Relaxed point defects in Dy2Ti2O7 (Fd-3m)

Each is one defect in a periodic cell, named by the atoms that it adds and removes. Nearby atoms may have rearranged, and its site needn't be the most stable one. Unless it was free, the lattice is the bulk crystal's, which may come from another functional.

One O vacancy (Dy16O55Ti16, charge +2), loosely relaxed in r2SCAN:
87
Lattice="0 10.085 0 -10.085 0 0 0 0 10.085" pbc="T T T"
Dy -2.536 2.513 0.006
Ti -5.059 4.999 0.029
Dy -0.054 5.072 0.01
Dy -7.571 7.586 0.006
Ti -0.044 10.08 0
O -1.259 8.809 0.798
O -6.288 3.618 0.876
O -8.816 3.294 1.238
O -3.775 8.35 1.228
O -3.858 1.259 1.258
O -0.859 1.259 1.26
O -3.775 4.252 1.29
O -8.831 6.303 1.259
O -5.886 6.302 1.259
O -1.699 6.301 1.257
O -8.815 9.316 1.277
O -6.288 8.988 1.638
O -1.258 3.794 1.72
Dy -2.537 0.004 2.511
Ti -0.034 2.521 2.52
Dy -7.573 5.012 2.508
Ti -2.507 5.082 2.54
Dy -0.056 7.53 2.507
Ti -5.056 7.601 2.494
Dy -4.859 2.633 2.636
Ti -7.673 9.925 2.676
O -8.811 1.243 3.279
O -3.794 6.333 3.304
O -6.285 0.875 3.615
O -4.255 8.858 3.745
O -1.255 1.723 3.795
O -9.286 3.768 3.766
O -6.29 3.813 3.811
O -3.309 3.825 3.825
O -1.255 5.877 3.779
O -6.313 6.82 3.762
O -8.443 8.784 3.822
O -1.274 8.836 3.767
O -3.773 1.29 4.253
O -8.8 6.281 4.253
Ti -5.06 0.027 5.001
Dy -7.57 2.523 5.027
Ti -10.057 5.05 5.049
Dy -2.515 7.568 5.037
Dy -0.056 0.01 5.071
Ti -2.507 2.539 5.083
Dy -5.017 5.056 5.05
Ti -7.532 7.521 5.083
O -6.312 8.842 5.785
O -1.255 3.78 5.876
O -8.831 1.259 6.3
O -5.885 1.26 6.301
O -1.699 1.259 6.301
O -3.794 3.308 6.333
O -8.8 4.249 6.28
O -6.687 6.303 6.3
O -3.757 6.303 6.299
O -0.795 6.302 6.301
O -8.799 8.349 6.323
O -3.793 9.297 6.269
O -1.254 8.824 6.725
O -6.315 3.761 6.814
Dy -0.059 2.508 7.529
Ti -7.53 5.087 7.519
Dy -5.017 7.551 7.545
Ti -2.511 10.061 7.518
Dy -7.573 0.006 7.589
Ti -5.053 2.496 7.598
Dy -2.516 5.04 7.566
Ti -10.058 7.555 7.555
O -3.774 1.229 8.35
O -8.802 6.319 8.351
O -1.257 0.799 8.809
O -8.441 3.818 8.778
O -1.275 3.769 8.835
O -6.315 5.784 8.842
O -1.256 6.728 8.822
O -9.286 8.836 8.837
O -6.29 8.79 8.79
O -3.308 8.778 8.777
O -4.256 3.746 8.859
O -6.288 1.643 8.985
O -8.815 1.276 9.317
O -3.795 6.27 9.295
Ti -7.674 2.672 9.925
Dy -4.859 9.968 9.967
Ti -2.514 7.514 10.062

One Dy vacancy (Dy15O56Ti16, charge -3), loosely relaxed in r2SCAN:
87
Lattice="0 10.085 0 -10.085 0 0 0 0 10.085" pbc="T T T"
Ti -10.084 0 0
Dy -5.04 0.003 0.004
Ti -7.553 2.533 0.016
Dy -2.505 2.5 0.003
Dy -10.08 5.037 0.003
Ti -5.042 5.043 0
O -6.303 3.789 0.733
O -1.251 8.829 0.827
O -1.632 6.304 1.235
O -3.777 8.453 1.237
O -0.833 1.25 1.256
O -6.809 1.266 1.266
O -3.801 1.287 1.29
O -8.825 3.27 1.26
O -3.795 4.224 1.272
O -8.795 6.281 1.291
O -5.858 6.292 1.273
O -8.831 9.252 1.255
O -1.238 3.779 1.628
O -6.304 8.847 1.628
Ti -7.553 0.035 2.525
Dy -2.498 0.004 2.496
Ti -10.053 2.532 2.526
Ti -2.489 5.04 2.49
Dy -10.082 7.586 2.496
Ti -5.043 7.6 2.49
Dy -4.888 2.654 2.659
Dy -7.416 5.203 2.664
O -3.705 6.379 3.092
O -8.824 1.26 3.269
O -3.101 3.707 3.708
O -6.375 6.987 3.709
O -6.298 0.732 3.785
O -1.237 1.633 3.783
O -6.333 3.748 3.75
O -9.352 3.784 3.786
O -1.271 5.855 3.79
O -8.449 8.847 3.781
O -4.225 8.812 3.793
O -1.285 8.798 3.799
O -3.791 1.271 4.228
O -8.811 6.293 4.227
Dy -2.659 7.417 4.878
Dy -10.082 0.001 5.041
Ti -5.041 0.002 5.042
Ti -2.486 2.494 5.039
Ti -10.081 5.043 5.042
Ti -7.594 7.601 5.041
Dy -7.421 2.666 5.207
O -1.268 3.791 5.862
O -6.293 8.816 5.861
O -1.636 1.236 6.305
O -8.797 1.289 6.282
O -5.856 1.275 6.293
O -8.809 4.231 6.292
O -3.747 6.335 6.334
O -0.735 6.302 6.295
O -8.848 8.45 6.304
O -3.786 9.349 6.3
O -3.706 3.102 6.38
O -6.982 6.38 6.379
O -1.26 8.825 6.82
O -6.377 3.708 6.994
Dy -2.656 4.891 7.429
Dy -5.189 7.431 7.425
Dy -7.591 -0.001 7.583
Ti -5.037 2.493 7.59
Dy -0.003 2.496 7.584
Ti -7.592 5.053 7.591
Ti -0.031 7.556 7.555
Ti -2.53 10.059 7.556
O -3.782 1.238 8.455
O -8.848 6.302 8.455
O -1.253 0.833 8.832
O -6.308 1.633 8.848
O -8.45 3.776 8.847
O -4.223 3.794 8.814
O -1.285 3.799 8.8
O -6.291 5.865 8.814
O -1.267 6.81 8.817
O -9.251 8.83 8.832
O -6.285 8.8 8.798
O -3.279 8.818 8.819
O -8.832 1.25 9.255
O -3.785 6.299 9.351
Dy -7.584 7.579 10.084
Ti -2.529 7.556 10.056

One Ti vacancy (Dy16O56Ti15, charge -4), loosely relaxed in r2SCAN:
87
Lattice="0 10.085 0 -10.085 0 0 0 0 10.085" pbc="T T T"
Dy -5.041 0.005 0.004
Ti -5.042 5.041 0
Dy 0 5.041 0.001
Ti -2.424 7.66 0.071
O -6.306 3.779 0.834
O -1.335 8.751 1.025
O -6.795 1.236 1.235
O -8.85 3.291 1.235
O -1.713 6.254 1.241
O -3.829 8.371 1.24
O -3.809 1.26 1.26
O -1.023 1.333 1.333
O -3.781 4.242 1.266
O -8.819 6.264 1.26
O -5.844 6.303 1.265
O -8.752 9.065 1.333
O -1.24 3.83 1.716
O -6.252 8.845 1.716
Ti -0.071 2.424 2.425
Ti -7.661 10.013 2.423
Dy -5.095 2.488 2.486
Dy -7.592 4.979 2.497
Ti -2.516 5.043 2.517
Dy -10.079 7.61 2.47
Ti -5.041 7.568 2.518
Dy -2.473 10.084 2.479
O -8.847 1.237 3.292
O -3.778 6.306 3.341
O -6.304 0.832 3.778
O -1.239 1.713 3.829
O -9.253 3.78 3.779
O -6.292 3.784 3.783
O -3.338 3.778 3.779
O -1.265 5.846 3.783
O -6.307 6.746 3.779
O -8.372 8.845 3.83
O -4.24 8.819 3.783
O -1.259 8.821 3.819
O -3.78 1.265 4.244
O -8.819 6.304 4.243
Ti -5.042 0 5.042
Dy 0.001 0 5.043
Dy -7.588 2.496 4.984
Ti -2.517 2.518 5.043
Ti -10.084 5.042 5.042
Dy -5.042 5.043 5.045
Ti -7.566 7.568 5.042
Dy -2.493 7.591 5.103
O -1.262 3.781 5.845
O -6.304 8.822 5.844
O -1.711 1.24 6.254
O -8.82 1.26 6.258
O -5.844 1.266 6.302
O -3.776 3.338 6.308
O -8.819 4.242 6.303
O -6.746 6.309 6.308
O -3.788 6.301 6.3
O -0.83 6.305 6.307
O -8.844 8.373 6.254
O -3.78 9.254 6.307
O -6.305 3.78 6.745
O -1.236 8.847 6.794
Dy -7.617 0.003 7.614
Dy -10.075 2.464 7.607
Ti -5.042 2.517 7.568
Ti -7.566 5.042 7.568
Dy -2.496 5.106 7.593
Dy -4.981 7.595 7.594
Ti -2.422 0.071 7.659
Ti -10.012 7.662 7.661
O -3.83 1.24 8.37
O -8.845 6.253 8.371
O -1.333 1.023 8.752
O -6.253 1.715 8.845
O -8.371 3.832 8.846
O -4.24 3.783 8.819
O -1.257 3.818 8.817
O -6.303 5.845 8.822
O -9.064 8.751 8.753
O -6.262 8.828 8.824
O -1.233 6.795 8.851
O -3.288 8.852 8.852
O -8.753 1.333 9.067
O -3.779 6.306 9.253
Ti -7.662 2.423 10.012
Dy -2.471 2.477 10.082
Dy -7.61 7.618 10.084

One interstitial O atom (Dy16O57Ti16, charge -2), loosely relaxed in r2SCAN:
89
Lattice="0 10.085 0 -10.085 0 0 0 0 10.085" pbc="T T T"
Ti -5.049 4.997 0.01
Ti -2.51 7.508 0.027
Dy -7.675 7.661 0.002
O -6.319 3.762 0.799
O -1.284 8.813 0.814
O -6.783 1.234 1.229
O -3.802 1.239 1.242
O -8.853 3.325 1.245
O -8.848 6.303 1.239
O -5.852 6.286 1.234
O -3.814 8.348 1.232
O -8.842 9.278 1.244
O -0.835 1.272 1.261
O -3.782 4.207 1.276
O -1.753 6.288 1.287
O -1.271 3.785 1.43
O -6.331 8.81 1.706
Ti -7.626 0.035 2.53
Dy -5.055 2.502 2.53
Dy -7.561 5.011 2.466
Ti -5.055 7.531 2.478
Dy -0.032 7.543 2.541
Dy -2.516 10.068 2.509
Ti -0.123 2.621 2.592
Ti -2.449 4.923 2.617
O -8.84 1.287 3.286
O -3.799 6.276 3.313
O -6.312 0.814 3.759
O -1.254 1.438 3.775
O -9.042 3.787 3.753
O -6.32 3.778 3.751
O -3.608 3.778 3.792
O -1.283 3.763 3.758
O -1.294 6.091 3.793
O -6.331 6.73 3.761
O -8.41 8.824 3.776
O -4.241 8.811 3.761
O -1.287 8.805 3.783
O -3.767 1.264 4.202
O -8.872 6.291 4.223
Ti -2.427 2.593 4.921
Ti -0.126 4.919 4.921
Dy -7.58 2.551 5.017
Dy -5.093 5.085 4.978
Ti -7.618 7.525 5.009
Dy -2.571 7.57 5.025
Ti -5.037 10.077 4.998
Dy -0.047 10.046 5.067
O -6.334 8.841 5.784
O -1.25 3.748 6.09
O -8.823 1.245 6.281
O -5.847 1.246 6.285
O -1.722 1.243 6.276
O -3.75 3.28 6.293
O -8.833 4.225 6.259
O -6.783 6.309 6.295
O -3.806 6.28 6.303
O -0.816 6.255 6.295
O -8.83 8.343 6.305
O -3.804 9.28 6.285
O -6.301 3.777 6.716
O -1.28 8.796 6.729
Dy -7.474 10.082 7.45
Ti -5.017 2.539 7.502
Ti -7.605 5.024 7.514
Dy -2.501 5.008 7.538
Ti -0.032 7.521 7.527
Ti -2.567 10.083 7.528
Dy -0.024 2.469 7.576
Dy -5.037 7.454 7.662
O -3.813 1.224 8.348
O -8.815 6.299 8.351
O -1.281 0.8 8.811
O -6.324 1.705 8.793
O -8.4 3.764 8.799
O -4.227 3.757 8.817
O -1.266 3.756 8.81
O -6.285 5.786 8.791
O -1.265 6.715 8.826
O -9.338 8.796 8.836
O -6.325 8.802 8.8
O -3.336 8.79 8.804
O -8.845 1.239 9.282
O -3.794 6.283 9.281
Dy -10.058 4.992 10.042
Ti -0.046 0.012 10.082
Ti -7.6 2.482 10.07
Dy -2.542 2.52 10.064
Dy -5.062 10.075 10.069

One interstitial Dy atom (Dy17O56Ti16, charge +3), relaxed in r2SCAN:
89
Lattice="0 10.085 0 -10.085 0 0 0 0 10.085" pbc="T T T"
Dy -2.589 2.66 0.038
Dy -7.424 7.496 0.039
Ti -7.479 2.605 0.11
O -1.231 8.854 0.756
O -6.224 3.86 0.911
O -3.589 4.491 1.043
O -5.594 6.495 1.044
O -0.832 1.247 1.233
O -1.541 6.366 1.181
O -3.719 8.545 1.182
O -8.838 9.253 1.232
O -3.822 1.329 1.283
O -8.756 6.262 1.284
O -6.848 1.269 1.358
O -8.815 3.239 1.358
O -1.194 3.778 1.67
O -6.306 8.89 1.671
Dy -2.433 0.042 2.424
Ti -2.214 5.147 2.388
Dy -10.045 7.652 2.422
Ti -4.936 7.87 2.387
Ti -0.062 2.392 2.534
Dy -5.074 5.011 2.522
Ti -7.692 10.021 2.534
Dy -5.254 2.051 2.722
Dy -8.031 4.832 2.725
O -3.595 6.49 3.05
O -8.917 1.167 3.39
O -1.394 1.723 3.724
O -3.47 3.852 3.681
O -6.234 6.612 3.682
O -8.363 8.69 3.724
O -1.271 8.813 3.733
O -6.379 3.704 3.833
O -1.205 5.868 3.766
O -4.217 8.879 3.766
O -6.432 0.662 3.895
O -9.422 3.652 3.896
O -3.888 1.254 4.3
O -8.83 6.197 4.303
Ti -2.652 2.603 4.939
Ti -7.481 7.432 4.938
Dy -2.593 7.492 4.873
Dy -7.675 2.41 5.125
Dy -0.068 10.015 5.09
Ti -0.071 5.012 5.153
Ti -5.073 10.013 5.152
Dy -5.265 4.821 5.49
O -1.408 3.829 5.821
O -6.256 8.677 5.82
O -3.828 6.256 6.215
O -1.738 1.295 6.255
O -3.907 3.221 6.267
O -6.863 6.179 6.269
O -0.832 6.323 6.296
O -8.789 8.348 6.255
O -3.762 9.252 6.296
O -8.897 1.187 6.359
O -5.927 1.156 6.381
O -8.929 4.158 6.382
O -1.223 8.861 6.75
O -6.441 3.644 6.882
Ti -2.451 0.067 7.483
Dy -2.427 5.137 7.511
Ti -10.017 7.633 7.484
Dy -4.949 7.657 7.51
Ti -5.077 2.386 7.604
Dy -0.061 2.46 7.62
Ti -7.698 5.008 7.605
Dy -7.624 10.023 7.621
O -3.768 1.25 8.382
O -8.835 6.317 8.382
O -4.211 3.781 8.729
O -6.304 5.873 8.731
O -1.233 0.811 8.783
O -1.269 3.818 8.815
O -1.23 6.789 8.777
O -6.266 8.815 8.816
O -9.273 8.852 8.783
O -3.295 8.854 8.777
O -6.266 1.716 8.941
O -8.368 3.818 8.941
O -3.718 6.367 9.086
O -8.793 1.291 9.285
Ti -4.936 5.148 9.748
Dy -4.958 0.038 9.98
Ti -10.022 0.063 10.004
Dy -10.046 5.125 9.981
Ti -2.407 7.676 9.956

One interstitial Dy atom (Dy17O56Ti16, charge +2, atomic moments summing to 0.9 μB), loosely relaxed in r2SCAN:
89
Lattice="0 10.085 0 -10.085 0 0 0 0 10.085" pbc="T T T"
Dy -2.591 2.664 0.02
Dy -7.421 7.493 0.024
Ti -7.468 2.616 0.118
O -1.225 8.858 0.767
O -6.223 3.869 0.896
O -3.593 4.481 1.01
O -5.597 6.496 1.02
O -0.827 1.24 1.239
O -1.551 6.363 1.189
O -3.719 8.552 1.187
O -8.839 9.252 1.24
O -3.815 1.334 1.277
O -8.755 6.271 1.276
O -6.84 1.281 1.366
O -8.806 3.251 1.362
O -1.198 3.762 1.652
O -6.31 8.892 1.664
Dy -2.44 0.046 2.438
Ti -2.249 5.113 2.419
Dy -10.051 7.636 2.438
Ti -4.948 7.85 2.4
Ti -0.063 2.412 2.528
Dy -5.058 5.016 2.512
Ti -7.682 10.026 2.534
Dy -5.233 2.061 2.737
Dy -8.019 4.854 2.73
O -3.589 6.509 3.038
O -8.915 1.171 3.387
O -1.382 1.724 3.728
O -3.52 3.822 3.67
O -6.257 6.59 3.662
O -8.362 8.702 3.732
O -1.269 8.819 3.737
O -6.381 3.707 3.829
O -1.231 5.871 3.795
O -4.223 8.859 3.786
O -6.429 0.672 3.901
O -9.409 3.659 3.898
O -3.865 1.22 4.273
O -8.857 6.219 4.273
Ti -2.631 2.599 4.947
Ti -7.482 7.446 4.944
Dy -2.592 7.495 4.865
Dy -7.688 2.405 5.097
Ti -0.079 5.033 5.136
Ti -5.054 10.011 5.141
Dy -0.067 10.015 5.098
Dy -5.267 4.811 5.49
O -1.419 3.846 5.815
O -6.239 8.662 5.812
O -3.829 6.256 6.204
O -1.73 1.292 6.266
O -3.919 3.205 6.259
O -6.883 6.162 6.252
O -0.825 6.331 6.308
O -8.786 8.351 6.262
O -3.754 9.256 6.304
O -5.929 1.145 6.385
O -8.894 1.191 6.359
O -8.939 4.156 6.384
O -1.219 8.861 6.76
O -6.448 3.636 6.88
Ti -2.449 0.062 7.503
Dy -2.421 5.152 7.511
Ti -10.013 7.633 7.5
Dy -4.931 7.662 7.515
Ti -5.081 2.378 7.594
Dy -0.051 2.464 7.626
Ti -7.709 4.999 7.597
Dy -7.62 10.04 7.629
O -3.768 1.249 8.389
O -8.833 6.315 8.392
O -4.213 3.78 8.71
O -6.302 5.872 8.711
O -1.23 0.815 8.792
O -1.269 3.823 8.804
O -1.229 6.789 8.782
O -6.262 8.817 8.807
O -9.264 8.854 8.792
O -3.297 8.851 8.786
O -6.267 1.71 8.941
O -8.377 3.814 8.94
O -3.716 6.368 9.069
O -8.791 1.293 9.286
Ti -4.929 5.152 9.73
Dy -4.952 0.022 9.993
Ti -10.015 0.067 10.018
Dy -10.069 5.125 10.003
Ti -2.397 7.668 10.001

One interstitial Ti atom (Dy16O56Ti17, charge +4), loosely relaxed in r2SCAN:
89
Lattice="0 10.085 0 -10.085 0 0 0 0 10.085" pbc="T T T"
O -6.301 3.777 0.78
O -1.263 8.823 0.778
O -0.831 1.238 1.236
O -8.803 3.356 1.233
O -3.8 4.214 1.238
O -1.685 6.322 1.232
O -6.775 1.267 1.267
O -3.783 1.256 1.254
O -8.82 6.309 1.253
O -5.833 6.29 1.268
O -3.774 8.351 1.266
O -8.836 9.292 1.268
O -6.304 8.823 1.671
O -1.264 3.775 1.834
Ti -9.865 2.304 2.298
Ti -2.734 5.265 2.306
Dy -5.087 2.49 2.49
Dy -7.517 5.069 2.483
Dy -10.061 7.609 2.488
Ti -5.087 7.603 2.509
Ti -7.526 10.041 2.511
Dy -2.545 10.038 2.49
O -8.805 1.237 3.348
O -3.804 6.323 3.352
O -6.304 0.787 3.779
O -1.265 1.832 3.776
O -9.412 3.778 3.775
O -6.307 3.78 3.781
O -3.214 3.777 3.778
Ti -1.271 3.772 3.777
O -1.263 5.718 3.771
O -6.305 6.778 3.778
O -8.348 8.821 3.778
O -4.255 8.824 3.778
O -1.257 8.825 3.782
O -3.803 1.24 4.205
O -8.806 6.32 4.201
Dy -7.518 2.482 5.077
Dy -5.088 5.076 5.07
Ti -7.53 7.596 5.056
Dy -2.558 7.621 5.07
Dy -10.048 10.043 5.074
Ti -5.086 10.04 5.051
Ti -2.74 2.307 5.259
Ti -9.874 5.252 5.254
O -1.265 3.782 5.721
O -6.304 8.821 5.882
O -1.687 1.24 6.319
O -8.815 1.252 6.312
O -5.832 1.268 6.29
O -3.805 3.358 6.32
O -8.806 4.207 6.317
O -6.774 6.289 6.288
O -3.789 6.313 6.305
O -0.836 6.323 6.315
O -8.836 8.352 6.288
O -3.772 9.294 6.288
O -6.306 3.777 6.77
O -1.262 8.824 6.768
Dy -10.054 2.484 7.61
Ti -5.084 2.51 7.604
Ti -7.526 5.049 7.603
Dy -2.555 5.068 7.599
Ti -10.079 7.599 7.6
Dy -5.051 7.563 7.568
Ti -2.531 10.047 7.602
Dy -7.559 10.072 7.56
O -3.77 1.271 8.345
O -8.84 6.287 8.345
O -1.26 0.787 8.82
O -6.301 1.673 8.821
O -8.348 3.776 8.818
O -4.254 3.779 8.823
O -1.258 3.784 8.819
O -6.306 5.883 8.821
O -1.264 6.778 8.817
O -9.242 8.82 8.82
O -6.302 8.824 8.825
O -3.367 8.825 8.82
O -8.834 1.266 9.29
O -3.775 6.292 9.287
Ti -7.525 2.5 10.045
Dy -2.55 2.494 10.036
Ti -5.085 5.047 10.046
Dy -10.05 5.079 10.028
Ti -2.542 7.601 10.041
Ti -10.077 10.036 10.043
Dy -5.042 0 10.081
Dy -7.561 7.565 10.08

One interstitial Ti atom (Dy16O56Ti17, charge +3, atomic moments summing to 0.9 μB), loosely relaxed in r2SCAN:
89
Lattice="0 10.085 0 -10.085 0 0 0 0 10.085" pbc="T T T"
Dy -2.529 2.513 0.001
O -6.298 3.791 0.783
O -1.25 8.828 0.781
O -0.813 1.254 1.238
O -8.807 3.395 1.237
O -3.788 4.228 1.238
O -8.8 6.331 1.229
O -1.647 6.319 1.237
O -6.773 1.281 1.263
O -3.786 1.251 1.257
O -5.84 6.305 1.253
O -3.76 8.354 1.263
O -8.822 9.284 1.253
O -6.289 8.838 1.672
O -1.318 3.724 1.903
Ti -9.882 2.375 2.313
Ti -2.667 5.244 2.312
Dy -7.467 5.112 2.445
Dy -5.079 2.491 2.512
Ti -5.065 7.605 2.51
Dy -10.021 7.662 2.451
Dy -2.546 10.042 2.516
Ti -7.521 10.06 2.51
O -8.807 1.254 3.327
O -3.787 6.32 3.327
O -6.322 0.79 3.783
O -1.276 1.717 3.795
O -9.468 3.725 3.833
O -6.334 3.785 3.773
O -3.325 3.766 3.795
O -1.315 5.658 3.833
O -6.297 6.776 3.766
O -8.349 8.829 3.766
O -4.252 8.804 3.783
O -1.255 8.794 3.773
Ti -1.388 3.654 3.909
O -3.838 1.203 4.168
O -8.805 6.321 4.162
Ti -7.519 7.607 5.048
Dy -2.527 7.563 5.045
Ti -5.066 10.06 5.044
Dy -7.57 2.509 5.051
Dy -5.075 5.045 5.063
Dy -10.084 10.048 5.059
Ti -9.88 5.248 5.183
Ti -2.759 2.282 5.275
O -1.276 3.766 5.845
O -6.307 8.819 5.871
O -8.829 1.252 6.303
O -5.839 1.265 6.293
O -8.806 4.23 6.303
O -6.773 6.294 6.276
O -3.785 6.302 6.302
O -0.812 6.321 6.303
O -8.832 8.353 6.276
O -3.777 9.287 6.293
O -1.652 1.204 6.356
O -3.838 3.389 6.355
O -6.322 3.774 6.768
O -1.267 8.805 6.77
Dy -7.55 0.006 7.551
Dy -10.083 2.493 7.594
Ti -5.068 2.518 7.585
Ti -7.523 5.049 7.582
Dy -2.547 5.043 7.596
Ti -10.078 7.606 7.581
Dy -5.038 7.576 7.553
Ti -2.526 10.06 7.586
O -3.778 1.263 8.356
O -8.822 6.305 8.355
O -1.267 0.79 8.84
O -6.307 1.688 8.823
O -8.35 3.792 8.814
O -4.252 3.774 8.839
O -1.255 3.786 8.849
O -6.289 5.885 8.805
O -1.249 6.776 8.814
O -9.241 8.838 8.805
O -6.29 8.838 8.803
O -3.354 8.819 8.823
O -8.833 1.281 9.29
O -3.76 6.293 9.29
Ti -7.522 2.509 10.036
Ti -5.069 5.048 10.039
Dy -10.014 5.111 9.979
Ti -2.532 7.604 10.036
Ti -10.079 10.059 10.041
Dy -5.037 0.004 10.061
Dy -7.538 7.59 10.057

O in place of one Dy atom (Dy15O57Ti16, charge -1), loosely relaxed in r2SCAN:
88
Lattice="0 10.085 0 -10.085 0 0 0 0 10.085" pbc="T T T"
Ti -7.545 2.542 0.031
Dy -2.478 2.489 0.024
Ti -5.053 5.036 0.038
Dy -0.019 5.032 0.036
Dy -7.592 7.603 0.019
Dy -5.048 10.061 0.034
O -1.258 8.826 0.825
O -6.316 3.77 1.005
O -6.822 1.195 1.169
O -0.843 1.251 1.25
O -8.892 3.264 1.17
O -3.767 4.195 1.242
O -5.89 6.319 1.246
O -1.615 6.299 1.243
O -3.786 8.471 1.247
O -8.834 9.244 1.247
O -3.811 1.302 1.31
O -8.782 6.276 1.309
O -1.247 3.773 1.652
O -6.311 8.839 1.653
Ti -0.002 2.523 2.485
Ti -2.488 5.038 2.509
Ti -5.046 7.597 2.515
Dy -0.013 7.587 2.497
Ti -7.561 10.083 2.48
Dy -2.503 10.072 2.503
Dy -4.845 2.657 2.655
Dy -7.429 5.244 2.658
O -3.722 6.362 3.081
O -8.785 1.301 3.237
O -6.296 0.876 3.727
O -3.113 3.686 3.702
O -9.21 3.789 3.73
O -6.4 6.974 3.705
O -1.197 1.638 3.782
O -1.273 5.819 3.8
O -4.262 8.81 3.807
O -1.316 8.768 3.796
O -8.449 8.889 3.78
O -6.164 3.922 4.121
O -3.761 1.246 4.22
O -8.839 6.326 4.22
Dy -7.667 2.416 4.897
Dy -2.687 7.383 4.865
Ti -5.061 0.049 5.046
Ti -2.448 2.475 5.034
Ti -10.038 5.027 5.046
Ti -7.617 7.641 5.034
Dy -0.092 9.996 5.13
O -5.58 4.51 5.38
O -1.23 3.765 5.835
O -6.326 8.86 5.833
O -1.632 1.2 6.315
O -8.834 1.256 6.265
O -5.913 1.3 6.283
O -8.791 4.179 6.286
O -0.686 6.256 6.308
O -8.89 8.458 6.313
O -3.841 9.408 6.319
O -3.619 3.043 6.427
O -3.723 6.366 6.395
O -7.045 6.471 6.427
O -6.193 3.896 6.5
O -1.325 8.766 6.763
Dy -2.645 4.888 7.442
Dy -5.201 7.454 7.431
Dy -7.576 0.033 7.578
Ti -4.945 2.41 7.596
Dy -10.057 2.519 7.571
Ti -7.676 5.146 7.597
Ti -0.072 7.555 7.553
Ti -2.534 10.019 7.555
O -3.789 1.214 8.472
O -8.878 6.298 8.467
O -1.273 0.806 8.83
O -6.328 1.762 8.783
O -8.327 3.763 8.786
O -4.312 3.791 8.788
O -1.272 3.783 8.811
O -6.301 5.787 8.793
O -1.296 6.796 8.81
O -9.282 8.816 8.827
O -6.304 8.819 8.809
O -3.295 8.795 8.815
O -8.832 1.257 9.254
O -3.807 6.277 9.429
Ti -0.009 10.078 10.047
Ti -2.529 7.557 10.078

O in place of one Dy atom (Dy15O57Ti16, charge -3), loosely relaxed in r2SCAN:
88
Lattice="0 10.085 0 -10.085 0 0 0 0 10.085" pbc="T T T"
Ti -10.081 0.004 0.004
Ti -7.555 2.53 0.037
Dy -2.502 2.499 0
Dy -7.594 7.575 0.008
O -6.307 3.777 0.742
O -1.249 8.835 0.831
O -3.795 4.159 1.219
O -5.922 6.29 1.22
O -1.636 6.308 1.248
O -3.776 8.451 1.248
O -6.808 1.283 1.285
O -3.795 1.258 1.261
O -0.831 1.252 1.254
O -8.801 3.273 1.285
O -8.829 6.285 1.26
O -8.832 9.257 1.253
O -1.232 3.776 1.602
O -6.308 8.854 1.601
Ti -2.526 4.982 2.449
Ti -5.102 7.559 2.449
Ti -7.553 0.04 2.531
Dy -2.49 0.007 2.495
Ti -10.044 2.532 2.533
Dy -10.07 7.588 2.488
Dy -4.964 2.602 2.609
Dy -7.487 5.128 2.602
O -3.761 6.324 3.001
O -8.808 1.276 3.265
O -6.344 3.749 3.742
O -3.133 3.665 3.668
O -6.42 6.953 3.667
O -6.307 0.75 3.78
O -1.231 1.611 3.777
O -9.333 3.776 3.782
O -1.335 5.812 3.799
O -4.272 8.75 3.8
O -1.324 8.752 3.801
O -8.474 8.855 3.776
O -3.79 1.218 4.16
O -8.866 6.294 4.163
Dy -2.718 7.365 4.748
Ti -2.527 2.444 4.995
Ti -0.047 5.038 5.04
Ti -7.642 7.56 4.993
Ti -5.046 10.038 5.039
Dy -7.469 2.617 5.143
Dy -0.053 10.033 5.104
O -1.335 3.803 5.819
O -6.282 8.751 5.818
O -4.132 5.955 5.953
O -5.923 1.221 6.294
O -8.826 1.26 6.285
O -1.632 1.251 6.305
O -3.761 3.012 6.328
O -8.864 4.162 6.295
O -7.074 6.326 6.327
O -0.614 6.297 6.291
O -8.835 8.453 6.304
O -3.789 9.471 6.293
O -3.25 6.834 6.819
O -1.235 8.85 6.831
O -6.419 3.666 6.965
Dy -2.718 4.767 7.374
Dy -5.317 7.368 7.372
Dy -7.591 0.002 7.586
Ti -5.092 2.441 7.562
Dy -10.083 2.494 7.588
Ti -7.643 4.994 7.563
Ti -0.012 7.567 7.569
Ti -2.519 10.074 7.569
O -3.779 1.251 8.459
O -8.835 6.305 8.457
O -1.25 0.843 8.834
O -4.266 3.799 8.753
O -1.328 3.809 8.757
O -6.285 5.821 8.754
O -1.24 6.823 8.843
O -9.241 8.835 8.834
O -6.283 8.753 8.759
O -3.261 8.845 8.844
O -6.311 1.603 8.856
O -8.481 3.774 8.856
O -8.832 1.252 9.258
O -3.792 6.292 9.449
Ti -5.045 5.04 10.042
Dy -0.051 5.11 10.036
Dy -4.977 10.031 10.033
Ti -2.522 7.562 10.081
